Relaxed structures from a DFT study of these cases:
- a Ga vacancy with added 3 H near the interface of amorphous Al2O3 on amorphous InGaZnO4
- a Ga vacancy near the interface of amorphous Al2O3 on amorphous InGaZnO4

They can include metastable forms and reference structures, such as a clean host or a free molecule. Learned potentials proposed many of the starting structures, and made any amorphous part.

A periodic cell (Al52Ga19In20O158Zn20, charge -1), relaxed in HSE06:
269
Lattice="11 0 0 0 11 0 0 0 25.6374" pbc="T T T"
O 7.581 9.473 0.234
O 0.265 9.925 0.247
Ga 8.293 3.762 0.321
In 2.578 3.96 0.509
Zn 6.895 0.237 0.614
O 5.708 7.197 0.639
Zn 3.553 0.548 0.672
In 3.585 7.521 1.044
Ga 5.692 5.316 1.087
O 8.996 5.325 1.09
O 1.396 7.718 1.106
In 9.417 9.078 1.064
O 5.858 3.224 1.18
In 10.97 6.134 1.151
O 3.839 5.409 1.282
O 3.381 9.783 1.539
O 3.097 2.215 1.628
O 9.084 2.67 1.597
Zn 10.989 2.889 1.628
O 0.413 0.968 1.741
Zn 1.506 9.653 1.805
O 0.954 4.456 2.172
O 5.813 0.279 2.274
O 9.73 7.522 2.508
O 8.877 10.54 2.519
Ga 5.86 2.086 2.564
O 6.413 5.542 2.856
Zn 8.492 5.793 2.961
O 4.371 7.684 3.041
Ga 10.445 0.265 3.123
Ga 2.917 1.993 3.425
In 4.362 9.852 3.407
Zn 8.91 2.802 3.523
O 0.493 9.702 3.482
O 1.161 6.667 3.678
O 7.22 1.998 3.798
O 4.667 2.631 3.896
Ga 10.856 7.94 3.916
Zn 5.072 4.648 4.016
Ga 1.413 4.82 3.964
O 2.984 0.303 4.058
O 9.383 4.496 4.228
Zn 2.982 7.064 4.243
In 7.496 10.883 4.17
O 1.689 2.95 4.333
In 6.106 7.317 4.268
O 6.123 9.374 4.357
O 10.165 1.42 4.518
O 3.273 5.123 4.57
O 8.006 6.856 4.927
Zn 1.722 10.15 5.011
O 3.074 8.796 5.075
Ga 5.764 2.353 5.525
O 6.248 4.152 5.537
O 8.864 10.047 5.533
Zn 0.224 2.87 5.684
O 10.757 8.062 5.702
O 0.929 4.832 5.868
In 8.339 4.974 5.917
O 6.697 0.861 5.952
O 5.135 6.755 6.058
In 2.866 3.992 6.391
In 9.901 0.453 6.595
O 4.205 2.282 6.597
In 8.827 8.178 6.566
Zn 0.398 6.48 6.695
O 0.939 10.671 6.7
In 3.975 8.263 6.87
O 9.863 2.522 7.088
Zn 2.824 0.827 7.209
O 1.611 2.478 7.199
O 9.508 6.219 7.287
O 4.27 10.338 7.304
Zn 5.737 5.325 7.353
O 1.85 7.591 7.531
O 7.137 8.696 7.631
In 6.516 10.736 7.633
O 7.566 4.38 7.748
Ga 0.913 9.206 7.865
O 4.071 4.455 8.045
O 8.571 0.354 8.245
In 8.172 2.506 8.486
O 10.227 8.871 8.527
O 6.166 1.877 8.609
Ga 4.473 2.621 8.564
In 0.347 2.884 8.83
O 4.363 8.176 8.899
Zn 8.724 5.464 8.951
O 3.456 1.057 9.156
O 2.107 9.629 9.237
Ga 4.07 10.06 9.249
O 6.042 5.977 9.271
O 0.204 0.912 9.426
Zn 2.328 7.546 9.512
In 6.453 8.051 9.484
O 9.555 3.765 9.646
O 5.956 10.291 9.638
O 1.664 3.9 10.05
Ga 10.062 7.883 10.146
In 9.525 0.038 10.195
Ga 4.656 5.229 10.19
O 8.432 6.97 10.167
Zn 1.855 0.304 10.276
O 0.547 6.858 10.341
O 4.523 3.38 10.362
Zn 6.184 1.164 10.46
O 8.133 1.596 10.559
O 3.268 6.407 10.73
Ga 2.911 3.046 11.196
O 9.773 9.292 11.308
O 3.97 9.428 11.264
In 1.194 5.304 11.581
O 6.19 8.175 11.63
O 2.218 1.496 11.748
In 9.057 3.027 11.689
Zn 7.263 6.235 11.716
O 2.723 9.902 11.776
Ga 4.47 7.39 11.899
O 5.366 5.699 11.973
O 5.397 1.002 12.121
O 10.332 0.614 12.248
O 10.935 3.36 12.382
Zn 5.734 10.028 12.407
O 8.161 4.719 12.47
O 2.765 4.237 12.583
Ga 0.829 1.507 12.885
Ga 10.549 9.875 12.983
O 0.634 8.335 13.339
Zn 4.428 4.647 13.437
O 3.555 7.702 13.415
Ga 2.347 9.159 13.408
O 0.311 5.585 13.468
O 8.015 2.155 13.642
Ga 6.107 1.653 13.682
O 5.939 3.548 13.897
O 1.225 10.758 13.881
Al 7.663 4.08 14.063
O 6.383 10.671 14.09
Al 10.914 3.984 14.15
O 0.51 2.28 14.488
Al 0.513 6.977 14.465
O 9.477 10.088 14.478
In 9.271 1.142 14.991
O 9.294 3.881 14.951
O 7.312 5.602 15.051
O 4.05 5.649 15.21
O 2.958 9.303 15.185
Al 3.666 7.561 15.304
O 10.041 7.252 15.378
O 5.344 1.535 15.515
O 1.923 6.765 15.454
O 5.52 7.587 15.536
Al 1.723 10.472 15.639
O 2.972 3.38 15.807
Al 9.701 8.983 15.833
Al 6.162 10.996 15.773
O 0.632 4.305 15.905
Al 5.694 5.822 15.892
Al 2.395 5.079 15.976
Al 8.521 6.517 16.032
Al 1.296 2.555 16.13
O 2.072 1.002 16.335
O 7.823 0.355 16.363
Al 4.528 2.806 16.439
O 8.143 8.281 16.372
O 0.277 9.674 16.404
O 10.393 1.957 16.666
Al 9.643 3.635 16.759
O 5.609 4.207 16.819
O 5.44 9.815 16.845
Al 6.445 8.276 16.917
O 8.887 5.24 17.23
O 7.945 2.919 17.309
O 3.732 7.704 17.316
O 6.672 6.384 17.45
Al 7.163 4.474 17.654
O 2.348 5.286 17.764
Al 4.055 9.338 17.828
O 2.595 10.209 17.772
Al 7.808 1.26 17.875
O 4.164 1.997 17.969
O 1.453 2.655 18.066
Al 0.837 9.631 18.126
Al 2.521 1.082 18.168
Al 2.582 6.909 18.366
O 10.259 3.619 18.538
O 1.241 7.989 18.587
O 6.382 0.607 18.679
Al 10.791 1.872 18.668
Al 1.086 4.366 18.691
O 6.662 8.542 18.717
O 10.127 9.175 18.745
O 0.751 0.279 18.855
O 9.212 0.95 18.885
O 0.07 5.81 19.034
Al 7.152 6.861 19.186
Al 9.387 5.113 19.284
O 7.427 4.774 19.39
O 8.877 6.885 19.426
Al 10.606 7.517 19.375
Al 5.006 1.563 19.497
O 4.466 9.383 19.629
Al 9.403 10.417 19.73
Al 6.29 10.017 19.787
O 3.226 0.929 19.927
O 3.386 6.758 19.939
O 1.886 4.27 20.348
O 5.883 6.427 20.362
O 0.407 1.994 20.468
O 5.913 2.84 20.475
O 7.897 10.227 20.521
Al 0.907 0.27 20.744
Al 4.776 7.808 20.713
Al 6.114 4.665 20.805
O 5.473 0.392 20.894
O 1.973 9.796 20.873
Al 3.67 10.496 20.95
O 9.721 4.727 20.996
Al 2.916 5.516 21.084
O 0.026 7.533 21.097
O 10.351 10.504 21.161
Al 1.298 3.039 21.491
O 6.13 8.814 21.455
O 4.34 4.62 21.669
Al 6.547 1.685 21.816
Al 0.013 5.809 21.839
Al 1.602 8.215 21.802
O 3.56 8.274 21.998
Al 7.533 9.635 22.134
O 1.781 6.323 22.16
O 8.213 2.368 22.261
O 7.141 4.886 22.325
Al 8.815 4.217 22.422
O 2.68 2.489 22.523
O 0.965 0.535 22.56
O 0.452 4.027 22.647
O 3.809 10.939 22.767
Al 4.127 3.403 22.933
Al 10.565 10.292 22.91
O 6.94 0.126 22.995
O 9.006 9.103 22.995
O 5.582 2.424 23.135
O 9.756 5.951 23.13
Al 2.439 0.889 23.324
O 0.731 8.917 23.3
O 5.004 6.48 23.618
Al 4.127 7.948 23.617
Al 6.548 5.788 23.733
Al 5.307 10.854 23.712
Al 9.258 7.492 23.764
Al 8.679 1.748 23.869
O 9.959 0.549 24.211
O 9.299 3.551 24.199
O 7.561 7.187 24.188
O 5.35 9.153 24.244
Al 0.088 3.944 24.33
O 4.055 3.504 24.697
O 2.812 8.072 24.747
O 2.13 0.551 24.98
Al 5.7 2.661 25.026
Al 1.029 8.418 25.015
O 6.689 4.632 25.114
O 5.174 0.83 25.197
O 7.483 1.969 25.173
O 0.999 5.136 25.222
O 10.256 7.685 25.225
Al 6.547 8.242 25.192
O 0.556 2.578 25.332
Al 0.426 0.756 25.515

A periodic cell (Al52Ga19In20O158Zn20, charge -3), relaxed in HSE06:
269
Lattice="11 0 0 0 11 0 0 0 25.6374" pbc="T T T"
O 7.579 9.465 0.242
O 0.258 9.897 0.236
Ga 8.289 3.751 0.285
In 2.575 3.939 0.489
Zn 6.829 0.215 0.566
Zn 3.599 0.516 0.673
O 5.71 7.196 0.665
O 8.972 5.328 1.05
Ga 5.684 5.304 1.089
In 10.948 6.115 1.12
In 3.574 7.515 1.079
O 1.377 7.689 1.097
In 9.406 9.065 1.096
O 5.856 3.213 1.18
O 3.829 5.398 1.276
O 3.349 9.733 1.534
O 3.047 2.199 1.603
O 9.047 2.679 1.588
Zn 10.96 2.853 1.624
O 0.385 0.932 1.71
Zn 1.481 9.627 1.819
O 5.58 0.312 2.093
O 0.893 4.449 2.175
O 9.714 7.485 2.521
Ga 5.832 2.049 2.556
O 8.882 10.446 2.643
O 6.391 5.555 2.872
Zn 8.45 5.761 2.914
Ga 10.448 0.257 3.131
O 4.358 7.707 3.091
Ga 2.898 1.976 3.405
In 4.396 9.882 3.379
Zn 8.82 2.787 3.51
O 0.501 9.689 3.52
O 1.19 6.7 3.69
O 7.165 1.865 3.814
O 4.641 2.619 3.872
Ga 1.378 4.836 3.946
Ga 10.839 7.921 3.934
O 2.955 0.273 4.026
Zn 5.048 4.638 4.038
O 9.226 4.506 4.223
O 1.696 2.949 4.338
In 6.095 7.357 4.304
O 6.205 9.423 4.265
O 10.101 1.496 4.399
Zn 2.991 7.092 4.352
In 7.65 10.881 4.456
O 3.24 5.135 4.55
O 7.951 6.922 5.058
Zn 1.731 10.128 5.059
O 3.128 8.817 5.195
Ga 5.7 2.295 5.539
O 6.207 4.092 5.534
Zn 0.072 2.738 5.633
O 10.704 8.012 5.715
O 0.801 4.8 5.804
O 8.983 10.133 5.851
In 8.26 4.997 5.954
O 6.568 0.787 6.074
O 5.124 6.799 6.107
In 2.734 3.883 6.276
O 4.096 2.208 6.53
Zn 0.325 6.439 6.682
In 8.787 8.195 6.703
O 1.039 10.597 6.818
In 4.032 8.3 7.004
O 1.416 2.443 7.125
O 9.696 2.43 7.122
In 9.977 0.329 7.219
Zn 2.789 0.807 7.276
Zn 5.638 5.328 7.401
O 9.456 6.216 7.359
O 1.859 7.512 7.601
O 4.148 10.316 7.62
O 7.479 4.4 7.772
O 7.021 8.75 7.774
O 3.93 4.473 7.863
In 6.302 10.8 7.894
Ga 1.003 9.125 7.969
Ga 4.355 2.759 8.499
O 10.252 8.875 8.49
O 8.343 0.308 8.554
O 6.016 1.918 8.617
In 8.047 2.524 8.566
In 0.255 2.994 8.79
Zn 8.606 5.468 9.037
O 3.168 1.46 9.135
O 4.282 8.074 9.074
O 10.888 0.919 9.25
O 5.989 5.925 9.307
Zn 2.315 7.166 9.492
O 2.009 9.67 9.459
O 9.486 3.774 9.646
In 6.449 7.959 9.607
Ga 3.905 9.805 9.691
O 5.66 10.408 9.94
Zn 1.635 0.492 9.975
O 1.62 3.931 10.005
Ga 10.054 7.916 10.125
O 8.421 7.038 10.173
O 4.549 3.415 10.345
O 0.522 6.855 10.387
In 9.323 0.208 10.52
Ga 4.82 5.223 10.513
Zn 5.931 1.434 10.57
O 7.902 1.779 10.674
O 3.295 6.314 10.857
Ga 2.869 2.958 11.07
O 9.748 9.333 11.32
O 2.039 1.416 11.565
In 1.21 5.276 11.686
O 6.105 8.238 11.664
O 3.643 9.374 11.705
In 9.089 3.075 11.777
Ga 4.418 7.433 12.028
O 5.146 1.166 12.23
O 5.436 5.791 12.187
Zn 7.447 6.546 12.193
O 10.122 1.018 12.315
O 10.912 3.697 12.367
Zn 5.498 10.151 12.361
O 2.825 4.096 12.514
O 8.056 4.699 12.482
Ga 0.859 1.28 12.92
Ga 9.907 8.941 13.148
Ga 2.458 9.178 13.236
O 8.684 7.55 13.391
O 0.697 8.337 13.359
Zn 4.371 4.62 13.509
O 3.367 7.495 13.49
Ga 6.06 1.694 13.727
O 7.944 2.188 13.721
O 0.598 5.643 13.682
O 1.609 10.802 13.762
O 5.896 3.573 14.027
O 6.417 10.684 13.981
Al 7.657 4.068 14.094
Al 10.997 4.037 14.167
O 0.641 2.328 14.386
Al 0.702 7.076 14.626
O 9.654 10.067 14.592
In 9.322 1.128 14.877
O 9.36 3.893 14.923
O 7.355 5.646 15.005
Al 8.521 7.006 15.079
O 3.123 9.303 15.105
O 4.081 5.644 15.273
Al 3.715 7.559 15.334
O 5.392 1.46 15.539
O 10.233 7.405 15.536
O 5.575 7.578 15.476
Al 1.919 10.499 15.51
O 2.008 6.82 15.725
Al 6.26 10.924 15.693
O 3.05 3.374 15.796
Al 5.757 5.821 15.903
O 0.702 4.272 15.973
Al 2.462 5.064 16.036
Al 1.36 2.531 16.084
Al 9.832 9.081 16.149
O 8.129 8.385 16.184
O 7.901 0.323 16.307
O 2.191 1.001 16.298
O 0.517 9.743 16.348
Al 4.635 2.816 16.392
O 10.47 1.946 16.593
Al 9.693 3.654 16.742
O 5.719 4.191 16.779
O 5.548 9.788 16.818
Al 6.518 8.214 16.899
O 7.991 2.887 17.292
O 8.93 5.169 17.334
O 3.844 7.722 17.354
O 6.595 6.401 17.484
Al 7.27 4.508 17.614
Al 7.865 1.237 17.809
O 2.457 5.239 17.825
Al 4.193 9.346 17.832
O 2.764 10.258 17.809
O 4.271 2.039 17.948
Al 1.03 9.658 18.037
Al 2.66 1.117 18.117
O 1.539 2.602 18.051
Al 2.639 6.909 18.325
O 10.108 9.156 18.42
O 10.37 3.567 18.54
Al 10.864 1.828 18.608
O 1.304 8.02 18.562
O 6.456 0.596 18.67
Al 1.132 4.326 18.66
O 6.754 8.555 18.705
O 0.793 0.22 18.841
O 9.277 0.903 18.814
O 0.143 5.806 18.985
Al 9.431 5.117 19.154
Al 7.194 6.836 19.156
Al 10.644 7.505 19.248
O 7.413 4.801 19.387
O 8.928 6.905 19.411
Al 5.098 1.586 19.465
O 4.555 9.392 19.645
Al 9.475 10.349 19.605
Al 6.375 10.019 19.758
O 3.322 0.965 19.895
O 3.407 6.777 19.933
O 1.9 4.24 20.343
O 0.45 1.934 20.446
O 5.93 6.464 20.393
O 5.953 2.861 20.469
O 7.991 10.191 20.483
Al 0.952 0.223 20.7
Al 4.813 7.818 20.724
Al 6.158 4.689 20.775
O 5.558 0.413 20.888
O 9.738 4.747 20.914
O 2.072 9.798 20.855
Al 3.748 10.541 20.902
Al 2.925 5.509 21.044
O 0.075 7.575 20.987
O 10.428 10.375 21.059
Al 1.294 3.016 21.469
O 6.162 8.847 21.489
O 4.35 4.63 21.658
Al 10.997 5.85 21.721
Al 1.648 8.2 21.75
Al 6.582 1.721 21.794
O 3.583 8.21 22.017
O 1.758 6.294 22.11
Al 7.589 9.649 22.102
O 8.256 2.368 22.23
O 7.184 4.879 22.314
Al 8.876 4.22 22.364
O 0.978 0.478 22.529
O 2.677 2.472 22.521
O 0.384 3.956 22.615
O 3.842 10.936 22.723
Al 10.594 10.247 22.846
Al 4.131 3.399 22.906
O 7.003 0.135 22.992
O 9.041 9.093 22.974
O 5.61 2.453 23.11
O 9.779 5.974 23.055
Al 2.452 0.854 23.3
O 0.752 8.872 23.272
Al 4.14 7.922 23.636
Al 6.58 5.768 23.719
O 5.039 6.469 23.663
Al 9.274 7.484 23.747
Al 5.343 10.831 23.654
Al 8.678 1.721 23.84
O 9.974 0.528 24.164
O 9.294 3.551 24.193
O 7.585 7.172 24.198
O 5.358 9.147 24.25
Al 0.088 3.903 24.306
O 4.056 3.501 24.676
O 2.819 8.043 24.759
O 2.146 0.519 24.962
Al 5.705 2.663 25
Al 1.033 8.395 25.002
O 5.165 0.834 25.112
O 7.483 1.955 25.15
O 6.682 4.616 25.107
O 0.995 5.099 25.202
O 10.252 7.669 25.219
Al 6.55 8.22 25.192
O 0.549 2.547 25.324
Al 0.435 0.723 25.487

A periodic cell (Al52Ga19In20O158Zn20, charge -2, net moment 1 μB), relaxed in HSE06:
269
Lattice="11 0 0 0 11 0 0 0 25.6374" pbc="T T T"
O 7.578 9.465 0.245
O 0.252 9.896 0.239
Ga 8.285 3.745 0.284
In 2.576 3.938 0.493
Zn 6.834 0.217 0.571
Zn 3.592 0.516 0.666
O 5.705 7.195 0.665
O 8.977 5.322 1.04
Ga 5.682 5.304 1.088
In 10.95 6.114 1.118
In 3.571 7.514 1.082
O 1.376 7.69 1.104
In 9.403 9.065 1.099
O 5.86 3.214 1.183
O 3.828 5.396 1.287
O 3.348 9.739 1.537
O 3.049 2.195 1.605
O 9.037 2.674 1.594
Zn 10.952 2.853 1.623
O 0.381 0.932 1.713
Zn 1.479 9.631 1.817
O 5.598 0.311 2.108
O 0.89 4.446 2.178
O 9.707 7.482 2.522
Ga 5.827 2.053 2.56
O 8.871 10.445 2.654
O 6.389 5.559 2.876
Zn 8.448 5.756 2.893
Ga 10.438 0.26 3.129
O 4.356 7.713 3.095
Ga 2.894 1.971 3.404
In 4.4 9.888 3.376
Zn 8.811 2.788 3.512
O 0.493 9.69 3.517
O 1.178 6.693 3.699
O 7.145 1.882 3.843
O 4.634 2.625 3.874
Ga 1.372 4.83 3.949
Ga 10.833 7.922 3.931
O 2.959 0.274 4.04
Zn 5.037 4.642 4.03
O 9.217 4.512 4.216
O 1.695 2.944 4.342
Zn 2.98 7.093 4.341
In 6.094 7.36 4.3
O 6.194 9.43 4.296
O 10.087 1.495 4.403
In 7.644 10.887 4.465
O 3.232 5.136 4.562
Zn 1.721 10.122 5.049
O 7.947 6.938 5.07
O 3.116 8.811 5.203
Ga 5.707 2.294 5.53
Zn 0.073 2.72 5.628
O 6.182 4.106 5.553
O 10.71 8.025 5.716
O 0.795 4.788 5.81
In 8.259 5.011 5.941
O 8.971 10.139 5.87
O 6.586 0.803 6.103
O 5.134 6.788 6.11
In 2.736 3.878 6.277
O 4.099 2.199 6.531
Zn 0.326 6.437 6.66
In 8.785 8.2 6.692
O 1.036 10.599 6.816
In 4.035 8.285 6.989
O 1.421 2.435 7.121
O 9.709 2.413 7.142
In 9.971 0.313 7.243
Zn 2.775 0.798 7.247
Zn 5.628 5.271 7.36
O 9.461 6.229 7.354
O 1.858 7.506 7.596
O 4.163 10.306 7.622
O 7.506 4.392 7.76
O 7.023 8.768 7.79
O 3.917 4.444 7.902
Ga 0.994 9.116 7.948
In 6.306 10.811 7.916
Ga 4.336 2.72 8.497
O 10.243 8.891 8.486
O 8.335 0.318 8.591
O 6.013 1.928 8.638
In 8.043 2.526 8.563
In 0.253 2.986 8.77
Zn 8.639 5.464 9.016
O 3.156 1.417 9.118
O 4.297 8.077 9.068
O 10.882 0.925 9.285
O 5.975 5.86 9.28
O 1.997 9.662 9.444
Zn 2.299 7.166 9.479
O 9.495 3.776 9.65
In 6.445 7.874 9.553
Ga 3.886 9.826 9.614
Zn 1.631 0.483 9.984
O 1.592 3.95 10.002
O 5.593 10.491 9.998
Ga 10.041 7.941 10.121
O 8.422 7.024 10.17
O 4.538 3.345 10.407
O 0.507 6.877 10.39
In 9.309 0.233 10.546
Ga 4.802 5.18 10.488
Zn 5.911 1.479 10.604
O 7.885 1.813 10.706
O 3.281 6.286 10.823
Ga 2.805 3.003 11.083
O 9.742 9.353 11.325
O 2.063 1.419 11.578
O 6.107 8.214 11.601
In 9.113 3.118 11.747
In 1.174 5.312 11.687
O 3.62 9.335 11.686
Ga 4.391 7.425 11.976
O 5.432 5.796 12.142
Zn 7.464 6.569 12.162
Zn 5.504 10.064 12.166
O 5.346 1.025 12.38
O 10.101 1.031 12.361
O 10.94 3.681 12.373
O 2.789 4.131 12.534
O 8.098 4.734 12.491
Ga 0.863 1.274 12.92
Ga 9.921 8.97 13.156
Ga 2.465 9.161 13.233
O 8.661 7.606 13.382
O 0.698 8.342 13.363
Zn 4.319 4.756 13.498
O 3.384 7.464 13.478
Ga 6.055 1.949 13.744
O 0.533 5.667 13.673
O 7.912 2.216 13.771
O 1.619 10.797 13.752
O 5.899 3.737 14.015
O 6.334 10.335 14.029
Al 7.712 4.14 14.11
Al 0.013 4.04 14.175
O 0.619 2.306 14.397
Al 0.683 7.085 14.634
O 9.64 10.09 14.605
In 9.38 1.168 14.864
O 9.376 3.884 14.934
O 7.387 5.688 15.017
Al 8.51 7.071 15.068
O 3.131 9.295 15.086
O 4.089 5.656 15.297
Al 3.719 7.559 15.335
O 5.391 1.451 15.437
O 10.217 7.434 15.542
O 5.584 7.586 15.48
Al 1.933 10.497 15.502
O 2.006 6.815 15.708
O 3.065 3.375 15.78
Al 6.239 10.937 15.755
O 0.729 4.272 15.95
Al 5.774 5.825 15.906
Al 2.465 5.067 16.041
Al 1.37 2.53 16.088
O 8.111 8.433 16.184
Al 9.835 9.103 16.184
O 7.877 0.364 16.268
O 2.212 1.004 16.282
O 0.529 9.753 16.337
Al 4.632 2.818 16.386
O 10.479 1.951 16.603
Al 9.689 3.648 16.764
O 5.743 4.172 16.754
O 5.532 9.79 16.838
Al 6.513 8.21 16.917
O 7.998 2.884 17.304
O 8.932 5.161 17.345
O 3.84 7.714 17.352
O 6.593 6.393 17.489
Al 7.275 4.505 17.63
Al 7.882 1.233 17.811
O 2.464 5.234 17.826
O 2.768 10.253 17.788
O 4.303 1.999 17.909
Al 4.185 9.33 17.857
O 1.557 2.602 18.042
Al 1.039 9.659 18.027
Al 2.668 1.106 18.111
Al 2.638 6.903 18.336
O 10.102 9.158 18.383
O 10.384 3.563 18.544
Al 10.878 1.824 18.615
O 1.305 8.023 18.554
O 6.471 0.583 18.654
Al 1.141 4.324 18.67
O 6.751 8.546 18.709
O 0.81 0.219 18.833
O 9.293 0.888 18.8
O 0.149 5.806 18.968
Al 9.44 5.12 19.16
Al 7.196 6.827 19.169
Al 10.651 7.5 19.243
O 7.413 4.805 19.396
O 8.933 6.909 19.406
Al 5.114 1.575 19.456
Al 9.476 10.336 19.6
O 4.553 9.385 19.651
Al 6.377 10.006 19.771
O 3.344 0.964 19.874
O 3.403 6.775 19.94
O 1.9 4.24 20.347
O 0.459 1.93 20.439
O 5.926 6.46 20.398
O 5.957 2.855 20.46
O 7.996 10.187 20.482
Al 0.954 0.216 20.699
Al 4.813 7.813 20.737
Al 6.154 4.684 20.786
O 5.566 0.408 20.876
O 9.745 4.751 20.913
O 2.082 9.801 20.851
Al 3.755 10.547 20.904
O 0.087 7.57 20.978
O 10.436 10.359 21.046
Al 2.926 5.507 21.055
Al 1.291 3.013 21.474
O 6.167 8.847 21.48
O 4.352 4.622 21.659
Al 0.002 5.851 21.733
Al 6.585 1.718 21.795
Al 1.653 8.201 21.754
O 3.583 8.211 22.024
O 1.76 6.293 22.121
Al 7.591 9.648 22.106
O 8.259 2.366 22.227
O 7.185 4.876 22.316
Al 8.879 4.222 22.366
O 0.976 0.477 22.522
O 2.675 2.469 22.52
O 0.381 3.955 22.616
O 3.847 10.943 22.72
Al 10.593 10.244 22.844
Al 4.129 3.394 22.91
O 6.999 0.133 22.988
O 9.044 9.091 22.973
O 5.609 2.449 23.108
O 9.777 5.975 23.056
Al 2.449 0.851 23.298
O 0.754 8.872 23.27
Al 4.138 7.919 23.643
Al 6.58 5.768 23.721
O 5.037 6.466 23.657
Al 5.343 10.833 23.661
Al 8.682 1.723 23.839
Al 9.272 7.483 23.752
O 9.974 0.526 24.159
O 9.294 3.551 24.193
O 7.582 7.173 24.2
O 5.358 9.146 24.249
Al 0.088 3.901 24.31
O 4.056 3.497 24.68
O 2.817 8.043 24.764
O 2.14 0.514 24.958
Al 5.705 2.663 25.002
Al 1.03 8.395 25.004
O 5.166 0.834 25.119
O 7.483 1.954 25.148
O 6.678 4.614 25.108
O 0.998 5.096 25.204
O 10.253 7.668 25.221
Al 6.549 8.221 25.195
O 0.544 2.544 25.328
Al 0.43 0.722 25.487
